Relaxed structures: C2/m Nb6C5(110) on P-3m1 Ge2Sb2Te5(0001)

2 cells of Nb6C5(110) on 4 of Ge2Sb2Te5(0001), with [1-12] along [1-100]; the film is strained by +4.2% and +1.5% in the plane and −1.5% along its normal. The learned potential PET-MAD placed the film on the substrate, for up to three pairs of terminations. DFT then relaxed up to 6 Å on each side of the interface, with the rest of the substrate held and the rest of the film rigid, and the same atoms of each slab alone.

The interface (30 C, 16 Ge, 36 Nb, 16 Sb and 40 Te atoms), relaxed in r2SCAN+rVV10:
138
Lattice="0 7.3495 0 -8.4865 0 0 0 0 60.48" pbc="T T F"
Te -6.362 1.227 7.173
Te -2.118 1.227 7.173
Te -8.483 4.902 7.173
Te -4.24 4.902 7.173
Sb -8.481 0.004 8.879
Sb -4.238 0.004 8.879
Sb -6.359 3.679 8.879
Sb -2.116 3.679 8.879
Te -8.485 2.452 10.894
Te -4.241 2.452 10.894
Te -6.363 6.127 10.894
Te -2.12 6.127 10.894
Ge -6.365 1.225 12.554
Ge -2.122 1.225 12.554
Ge -4.243 4.9 12.554
Ge 0 4.9 12.554
Te -4.243 0 14.273
Te 0 0 14.273
Te -6.365 3.675 14.273
Te -2.122 3.675 14.273
Ge -4.243 2.45 15.992
Ge 0 2.45 15.992
Ge -6.365 6.125 15.992
Ge -2.122 6.125 15.992
Te -6.365 1.225 17.651
Te -2.122 1.225 17.651
Te -4.243 4.9 17.651
Te 0 4.9 17.651
Sb -4.243 0 19.68
Sb 0 0 19.68
Sb -6.365 3.675 19.68
Sb -2.122 3.675 19.68
Te -4.243 2.45 21.383
Te 0 2.45 21.383
Te -6.365 6.125 21.383
Te -2.122 6.125 21.383
Te -6.365 1.225 24.493
Te -2.122 1.225 24.493
Te -4.243 4.9 24.493
Te 0 4.9 24.493
Sb -4.243 0 26.196
Sb 0 0 26.196
Sb -6.365 3.675 26.196
Sb -2.122 3.675 26.196
Te -4.243 2.45 28.225
Te 0 2.45 28.225
Te -6.365 6.125 28.225
Te -2.122 6.125 28.225
Ge -6.365 1.225 29.885
Ge -2.122 1.225 29.885
Ge -4.243 4.9 29.885
Ge 0 4.9 29.885
Te -4.243 0 31.603
Te 0 0 31.603
Te -6.365 3.675 31.603
Te -2.122 3.675 31.603
Ge -4.243 2.45 33.322
Ge 0 2.45 33.322
Ge -6.365 6.125 33.322
Ge -2.122 6.125 33.322
Te -6.383 1.205 34.886
Te -4.245 4.86 34.921
Te -8.467 4.867 35.024
Te -2.112 1.19 35.109
Sb -2.217 3.996 36.701
Sb -8.376 0.168 36.992
Sb -4.529 0.271 37.027
Sb -4.892 2.778 38.357
Te -2.182 6.284 38.529
Te -7.676 2.465 38.758
Te -6.233 6.248 39.551
Te -2.226 2.549 39.791
Nb -5.582 1.358 40.926
Nb -1.347 5.022 40.971
C -5.103 3.406 41.309
C -0.827 7.069 41.307
Nb -0.239 1.89 41.717
Nb -4.502 5.597 41.748
C -3.965 0.488 41.977
C -8.21 4.183 41.967
Nb -3.353 2.627 42.408
Nb -7.59 6.311 42.384
C -6.923 1.224 42.647
C -2.693 4.898 42.651
Nb -6.355 3.434 42.956
Nb -2.11 7.111 42.951
C -1.466 1.927 43.423
C -5.703 5.603 43.423
Nb -5.259 0.542 43.796
Nb -1.007 4.2 43.795
C -4.553 2.653 44.214
C -0.288 6.33 44.198
Nb -8.24 1.034 44.544
Nb -3.982 4.707 44.555
Nb -2.613 2.024 45.298
Nb -6.861 5.699 45.299
C -6.347 0.429 45.7
C -2.105 4.101 45.705
Nb -5.618 2.583 46.128
Nb -1.375 6.258 46.128
C -0.893 1.146 46.448
C -5.136 4.821 46.448
Nb -0.319 3.311 46.884
Nb -4.562 6.986 46.884
C -3.913 1.894 47.175
C -8.157 5.568 47.175
Nb -7.515 0.475 47.466
Nb -3.272 4.15 47.466
C -6.94 2.638 47.899
C -2.696 6.313 47.899
Nb -2.211 1.202 48.223
Nb -6.454 4.877 48.223
C -1.475 3.356 48.644
C -5.718 7.03 48.644
Nb -5.215 1.783 49.029
Nb -0.971 5.458 49.029
Nb -8.093 2.737 49.771
Nb -3.85 6.411 49.771
C -3.296 1.137 50.164
C -7.54 4.812 50.164
Nb -2.563 3.275 50.537
Nb -6.806 6.95 50.537
C -6.364 1.866 50.926
C -2.121 5.541 50.926
Nb -1.453 0.315 51.404
Nb -5.696 3.99 51.404
C -0.892 2.558 51.676
C -5.135 6.233 51.676
Nb -4.442 1.161 51.89
Nb -0.199 4.836 51.89
C -3.853 3.289 52.459
C -8.097 6.963 52.459
Nb -7.586 1.913 52.575
Nb -3.343 5.588 52.575
C -2.756 0.414 53.084
C -6.999 4.089 53.084
Nb -2.237 2.399 53.336
Nb -6.48 6.074 53.336

The strained slab of C2/m Nb6C5(110) alone (30 C and 36 Nb atoms), relaxed in r2SCAN+rVV10:
66
Lattice="0 7.3495 0 -8.4865 0 0 0 0 25.6" pbc="T T F"
Nb -5.639 1.335 6.645
Nb -1.395 5.01 6.645
C -5.105 3.304 6.89
C -0.862 6.979 6.89
Nb -0.281 1.897 7.407
Nb -4.524 5.572 7.407
C -4.004 0.49 7.523
C -8.247 4.165 7.523
Nb -3.391 2.615 8.038
Nb -7.634 6.29 8.038
C -6.991 1.216 8.301
C -2.747 4.891 8.301
Nb -6.403 3.445 8.555
Nb -2.16 7.119 8.556
C -1.494 1.917 9.042
C -5.737 5.591 9.042
Nb -5.287 0.529 9.432
Nb -1.044 4.204 9.432
C -4.553 2.65 9.814
C -0.31 6.324 9.814
Nb -8.253 1.033 10.188
Nb -4.01 4.708 10.188
Nb -2.644 2.003 10.93
Nb -6.887 5.678 10.93
C -6.372 0.419 11.327
C -2.128 4.093 11.327
Nb -5.639 2.576 11.754
Nb -1.396 6.251 11.754
C -0.914 1.14 12.074
C -5.157 4.814 12.074
Nb -0.34 3.305 12.51
Nb -4.583 6.979 12.51
C -3.935 1.887 12.801
C -8.178 5.562 12.801
Nb -7.536 0.469 13.092
Nb -3.293 4.143 13.092
C -6.961 2.631 13.525
C -2.717 6.306 13.525
Nb -2.232 1.195 13.849
Nb -6.475 4.87 13.849
C -1.496 3.349 14.27
C -5.739 7.024 14.27
Nb -5.236 1.777 14.655
Nb -0.992 5.452 14.655
Nb -8.114 2.73 15.397
Nb -3.871 6.405 15.397
C -3.317 1.131 15.79
C -7.561 4.806 15.79
Nb -2.584 3.269 16.163
Nb -6.828 6.944 16.163
C -6.385 1.86 16.552
C -2.142 5.534 16.552
Nb -1.474 0.309 17.03
Nb -5.717 3.983 17.03
C -0.913 2.552 17.302
C -5.156 6.227 17.302
Nb -4.463 1.155 17.516
Nb -0.22 4.83 17.516
C -3.874 3.282 18.085
C -8.118 6.957 18.085
Nb -7.607 1.907 18.201
Nb -3.364 5.582 18.201
C -2.777 0.408 18.71
C -7.02 4.083 18.71
Nb -2.258 2.393 18.962
Nb -6.501 6.067 18.962

The interface (30 C, 16 Ge, 36 Nb, 16 Sb and 40 Te atoms), relaxed in r2SCAN+rVV10:
138
Lattice="0 7.3495 0 -8.4865 0 0 0 0 60.48" pbc="T T F"
Te -6.362 1.227 6.981
Te -2.118 1.227 6.981
Te -8.483 4.902 6.981
Te -4.24 4.902 6.981
Sb -8.481 0.004 8.687
Sb -4.238 0.004 8.687
Sb -6.359 3.679 8.687
Sb -2.116 3.679 8.687
Te -8.485 2.452 10.703
Te -4.241 2.452 10.703
Te -6.363 6.127 10.703
Te -2.12 6.127 10.703
Ge -6.365 1.225 12.362
Ge -2.122 1.225 12.362
Ge -4.243 4.9 12.362
Ge 0 4.9 12.362
Te -4.243 0 14.081
Te 0 0 14.081
Te -6.365 3.675 14.081
Te -2.122 3.675 14.081
Ge -4.243 2.45 15.8
Ge 0 2.45 15.8
Ge -6.365 6.125 15.8
Ge -2.122 6.125 15.8
Te -6.365 1.225 17.459
Te -2.122 1.225 17.459
Te -4.243 4.9 17.459
Te 0 4.9 17.459
Sb -4.243 0 19.488
Sb 0 0 19.488
Sb -6.365 3.675 19.488
Sb -2.122 3.675 19.488
Te -4.243 2.45 21.191
Te 0 2.45 21.191
Te -6.365 6.125 21.191
Te -2.122 6.125 21.191
Te -6.365 1.225 24.301
Te -2.122 1.225 24.301
Te -4.243 4.9 24.301
Te 0 4.9 24.301
Sb -4.243 0 26.004
Sb 0 0 26.004
Sb -6.365 3.675 26.004
Sb -2.122 3.675 26.004
Te -4.243 2.45 28.033
Te 0 2.45 28.033
Te -6.365 6.125 28.033
Te -2.122 6.125 28.033
Ge -6.365 1.225 29.693
Ge -2.122 1.225 29.693
Ge -4.243 4.9 29.693
Ge 0 4.9 29.693
Te -4.243 0 31.411
Te 0 0 31.411
Te -6.365 3.675 31.411
Te -2.122 3.675 31.411
Ge -4.243 2.45 33.13
Ge 0 2.45 33.13
Ge -6.365 6.125 33.13
Ge -2.122 6.125 33.13
Te -6.406 1.212 34.682
Te -4.248 4.847 34.739
Te -8.476 4.86 34.824
Te -2.155 1.186 34.895
Sb -2.193 4.023 36.521
Sb -4.425 0.314 36.693
Sb -8.197 0.103 36.9
Sb -4.811 2.7 38.188
Te -2.129 6.291 38.374
Te -7.592 2.441 38.566
Te -6.225 6.244 39.486
Te -2.111 2.61 39.639
Nb -5.485 1.395 40.816
Nb -1.263 5.075 40.873
C -5.003 3.396 41.153
C -0.751 7.078 41.161
Nb -0.211 1.73 41.488
Nb -4.471 5.391 41.519
C -3.89 0.543 41.805
C -8.134 4.226 41.812
Nb -7.426 6.362 42.064
Nb -3.221 2.671 42.156
C -6.844 1.202 42.468
C -2.604 4.886 42.492
Nb -6.449 3.513 42.808
Nb -2.206 7.192 42.811
C -1.407 1.901 43.248
C -5.656 5.572 43.238
Nb -5.186 0.288 43.627
Nb -0.932 3.959 43.635
Nb -8.002 1.291 44.371
Nb -3.747 4.966 44.382
C -7.496 3.366 44.754
C -3.253 7.047 44.761
Nb -2.518 1.839 45.187
Nb -6.759 5.519 45.187
C -6.275 0.435 45.51
C -2.031 4.112 45.514
Nb -5.706 2.584 45.953
Nb -1.464 6.262 45.953
C -0.819 1.171 46.238
C -5.062 4.846 46.238
Nb -0.177 3.427 46.529
Nb -4.421 7.102 46.529
C -3.845 1.916 46.962
C -8.088 5.59 46.962
Nb -7.603 0.479 47.286
Nb -3.36 4.154 47.286
C -6.87 2.63 47.714
C -2.627 6.304 47.714
Nb -2.111 1.041 48.094
Nb -6.354 4.715 48.094
Nb -4.996 2 48.837
Nb -0.753 5.675 48.837
C -0.221 0.422 49.224
C -4.464 4.096 49.224
Nb -7.998 2.611 49.649
Nb -3.755 6.286 49.649
C -3.245 1.136 49.971
C -7.488 4.811 49.971
Nb -2.643 3.275 50.307
Nb -6.886 6.949 50.307
C -6.269 1.876 50.719
C -2.025 5.551 50.719
Nb -1.331 0.444 50.994
Nb -5.574 4.119 50.994
C -0.811 2.612 51.485
C -5.054 6.287 51.485
Nb -4.557 1.207 51.75
Nb -0.314 4.881 51.75
C -3.816 3.333 52.201
C -8.059 7.008 52.201
Nb -7.459 1.683 52.447
Nb -3.216 5.358 52.447
Nb -2.045 2.766 53.151
Nb -6.288 6.441 53.151
C -5.846 0.941 53.534
C -1.602 4.616 53.534

The strained slab of C2/m Nb6C5(110) alone (30 C and 36 Nb atoms), relaxed in r2SCAN+rVV10:
66
Lattice="0 7.3495 0 -8.4865 0 0 0 0 25.92" pbc="T T F"
Nb -5.532 1.336 6.66
Nb -1.288 5.011 6.66
C -5.01 3.318 6.866
C -0.766 6.993 6.866
Nb -0.273 1.68 7.294
Nb -4.516 5.355 7.294
C -3.911 0.503 7.475
C -8.155 4.178 7.475
Nb -3.217 2.651 7.865
Nb -7.461 6.325 7.865
C -6.907 1.175 8.23
C -2.663 4.85 8.23
Nb -6.488 3.466 8.527
Nb -2.245 7.141 8.527
C -1.457 1.862 8.99
C -5.7 5.536 8.99
Nb -5.212 0.258 9.383
Nb -0.969 3.933 9.383
Nb -8.042 1.256 10.126
Nb -3.799 4.931 10.126
C -7.53 3.332 10.501
C -3.287 7.006 10.501
Nb -2.562 1.808 10.932
Nb -6.805 5.483 10.932
C -6.316 0.399 11.259
C -2.072 4.074 11.259
Nb -5.752 2.547 11.7
Nb -1.508 6.222 11.7
C -0.861 1.138 11.982
C -5.105 4.813 11.982
Nb -0.22 3.394 12.273
Nb -4.463 7.069 12.273
C -3.887 1.883 12.707
C -8.131 5.557 12.707
Nb -7.645 0.446 13.031
Nb -3.402 4.121 13.031
C -6.913 2.596 13.459
C -2.669 6.271 13.459
Nb -2.153 1.008 13.838
Nb -6.396 4.682 13.838
Nb -5.038 1.967 14.582
Nb -0.795 5.642 14.582
C -0.263 0.389 14.968
C -4.506 4.064 14.968
Nb -8.04 2.578 15.394
Nb -3.797 6.253 15.394
C -3.287 1.103 15.716
C -7.53 4.778 15.716
Nb -2.685 3.241 16.052
Nb -6.928 6.916 16.052
C -6.311 1.843 16.463
C -2.067 5.518 16.463
Nb -1.373 0.411 16.738
Nb -5.616 4.086 16.738
C -0.853 2.579 17.23
C -5.097 6.254 17.23
Nb -4.599 1.174 17.495
Nb -0.356 4.848 17.495
C -3.858 3.3 17.945
C -8.101 6.975 17.945
Nb -7.501 1.651 18.192
Nb -3.258 5.325 18.192
Nb -2.087 2.733 18.896
Nb -6.33 6.408 18.896
C -5.888 0.908 19.279
C -1.644 4.583 19.279

The interface (30 C, 16 Ge, 36 Nb, 16 Sb and 40 Te atoms), relaxed in r2SCAN+rVV10:
138
Lattice="0 7.3495 0 -8.4865 0 0 0 0 60.48" pbc="T T F"
Te -6.362 1.227 7.309
Te -2.118 1.227 7.309
Te -8.483 4.902 7.309
Te -4.24 4.902 7.309
Sb -8.481 0.004 9.015
Sb -4.238 0.004 9.015
Sb -6.359 3.679 9.015
Sb -2.116 3.679 9.015
Te -8.485 2.452 11.031
Te -4.241 2.452 11.031
Te -6.363 6.127 11.031
Te -2.12 6.127 11.031
Ge -6.365 1.225 12.691
Ge -2.122 1.225 12.691
Ge -4.243 4.9 12.691
Ge 0 4.9 12.691
Te -4.243 0 14.41
Te 0 0 14.41
Te -6.365 3.675 14.41
Te -2.122 3.675 14.41
Ge -4.243 2.45 16.128
Ge 0 2.45 16.128
Ge -6.365 6.125 16.128
Ge -2.122 6.125 16.128
Te -6.365 1.225 17.788
Te -2.122 1.225 17.788
Te -4.243 4.9 17.788
Te 0 4.9 17.788
Sb -4.243 0 19.817
Sb 0 0 19.817
Sb -6.365 3.675 19.817
Sb -2.122 3.675 19.817
Te -4.243 2.45 21.52
Te 0 2.45 21.52
Te -6.365 6.125 21.52
Te -2.122 6.125 21.52
Te -6.365 1.225 24.63
Te -2.122 1.225 24.63
Te -4.243 4.9 24.63
Te 0 4.9 24.63
Sb -4.243 0 26.333
Sb 0 0 26.333
Sb -6.365 3.675 26.333
Sb -2.122 3.675 26.333
Te -4.243 2.45 28.362
Te 0 2.45 28.362
Te -6.365 6.125 28.362
Te -2.122 6.125 28.362
Ge -6.365 1.225 30.021
Ge -2.122 1.225 30.021
Ge -4.243 4.9 30.021
Ge 0 4.9 30.021
Te -4.243 0 31.74
Te 0 0 31.74
Te -6.365 3.675 31.74
Te -2.122 3.675 31.74
Ge -4.243 2.45 33.459
Ge 0 2.45 33.459
Ge -6.365 6.125 33.459
Ge -2.122 6.125 33.459
Te -2.17 1.197 35.087
Te -8.481 4.908 35.084
Te -4.283 4.899 35.121
Te -6.391 1.312 35.189
Sb -4.005 7.264 36.919
Sb -6.443 3.663 36.984
Sb -1.83 3.943 37.246
Sb -1.267 6.604 38.375
Te -4.214 2.399 38.77
Te -6.782 6.546 38.841
Te -0.049 2.411 38.889
Te -4.006 5.563 40.038
C -5.495 2.501 40.535
C -1.125 6.264 40.498
Nb -0.62 4.309 40.864
Nb -4.947 0.58 40.969
Nb -3.675 3.235 41.616
Nb -7.886 6.903 41.592
C -7.382 4.867 41.937
C -3.126 1.179 41.954
Nb -6.649 2.771 42.312
Nb -2.389 6.425 42.344
C -1.858 4.137 42.598
C -6.14 0.493 42.668
Nb -1.361 1.985 43.095
Nb -5.614 5.651 43.099
C -4.913 3.432 43.356
C -0.658 7.111 43.368
Nb -4.316 1.167 43.785
Nb -0.085 4.838 43.765
C -7.947 2.684 44.127
C -3.711 6.356 44.125
Nb -7.436 0.466 44.428
Nb -3.194 4.146 44.429
C -2.466 1.954 44.874
C -6.723 5.624 44.876
Nb -6.189 3.53 45.254
Nb -1.942 7.204 45.253
Nb -0.573 2.576 45.999
Nb -4.817 6.251 45.999
C -0.056 0.489 46.38
C -4.299 4.163 46.38
Nb -3.565 2.015 46.809
Nb -7.809 5.689 46.809
C -7.326 3.451 47.13
C -3.083 7.126 47.13
Nb -6.752 1.286 47.565
Nb -2.509 4.961 47.565
C -1.861 2.704 47.856
C -6.104 6.379 47.856
Nb -1.219 0.448 48.147
Nb -5.462 4.123 48.147
C -4.894 1.973 48.577
C -0.65 5.648 48.577
Nb -0.149 3.404 48.911
Nb -4.392 7.079 48.911
C -7.917 1.245 49.344
C -3.674 4.92 49.344
Nb -3.161 2.814 49.696
Nb -7.404 6.489 49.696
Nb -6.019 1.858 50.445
Nb -1.775 5.533 50.445
C -1.281 3.42 50.85
C -5.524 7.095 50.85
Nb -0.486 1.352 51.284
Nb -4.729 5.027 51.284
C -4.301 2.752 51.613
C -0.058 6.426 51.613
Nb -3.729 0.543 51.882
Nb -7.972 4.218 51.882
C -7.309 2.075 52.356
C -3.065 5.75 52.356
Nb -2.468 3.301 52.542
Nb -6.712 6.976 52.542
C -1.988 1.214 52.944
C -6.231 4.888 52.944
Nb -5.678 2.916 53.196
Nb -1.435 6.591 53.196

The strained slab of C2/m Nb6C5(110) alone (30 C and 36 Nb atoms), relaxed in r2SCAN+rVV10:
66
Lattice="0 7.3495 0 -8.4865 0 0 0 0 25.92" pbc="T T F"
C -5.377 2.497 6.651
C -1.134 6.172 6.651
Nb -4.948 0.63 7.026
Nb -0.705 4.305 7.026
Nb -3.762 3.233 7.721
Nb -8.005 6.908 7.722
C -3.183 1.177 7.979
C -7.426 4.851 7.979
Nb -6.692 2.732 8.397
Nb -2.449 6.407 8.397
C -6.181 0.483 8.704
C -1.938 4.158 8.704
Nb -1.411 1.983 9.174
Nb -5.655 5.658 9.174
C -4.95 3.427 9.444
C -0.707 7.102 9.444
Nb -4.349 1.144 9.869
Nb -0.106 4.819 9.869
C -7.989 2.676 10.199
C -3.746 6.351 10.199
Nb -7.467 0.492 10.519
Nb -3.223 4.167 10.519
C -2.515 1.95 10.96
C -6.758 5.625 10.96
Nb -6.224 3.533 11.34
Nb -1.981 7.207 11.34
Nb -0.622 2.583 12.081
Nb -4.865 6.258 12.081
C -0.104 0.495 12.463
C -4.348 4.17 12.463
Nb -3.614 2.021 12.892
Nb -7.857 5.696 12.892
C -7.375 3.458 13.212
C -3.131 7.133 13.212
Nb -6.801 1.293 13.648
Nb -2.557 4.968 13.648
C -1.909 2.711 13.939
C -6.152 6.385 13.939
Nb -1.267 0.454 14.23
Nb -5.51 4.129 14.23
C -4.942 1.98 14.66
C -0.699 5.654 14.66
Nb -0.197 3.411 14.993
Nb -4.44 7.085 14.993
C -7.965 1.251 15.426
C -3.722 4.926 15.426
Nb -3.209 2.821 15.778
Nb -7.452 6.496 15.778
Nb -6.067 1.864 16.528
Nb -1.823 5.539 16.528
C -1.329 3.427 16.933
C -5.573 7.102 16.933
Nb -0.534 1.358 17.367
Nb -4.778 5.033 17.367
C -4.349 2.758 17.696
C -0.106 6.433 17.696
Nb -3.777 0.55 17.964
Nb -8.02 4.224 17.964
C -7.357 2.081 18.439
C -3.114 5.756 18.439
Nb -2.517 3.308 18.625
Nb -6.76 6.983 18.625
C -2.036 1.22 19.026
C -6.28 4.895 19.026
Nb -5.726 2.923 19.279
Nb -1.483 6.598 19.279
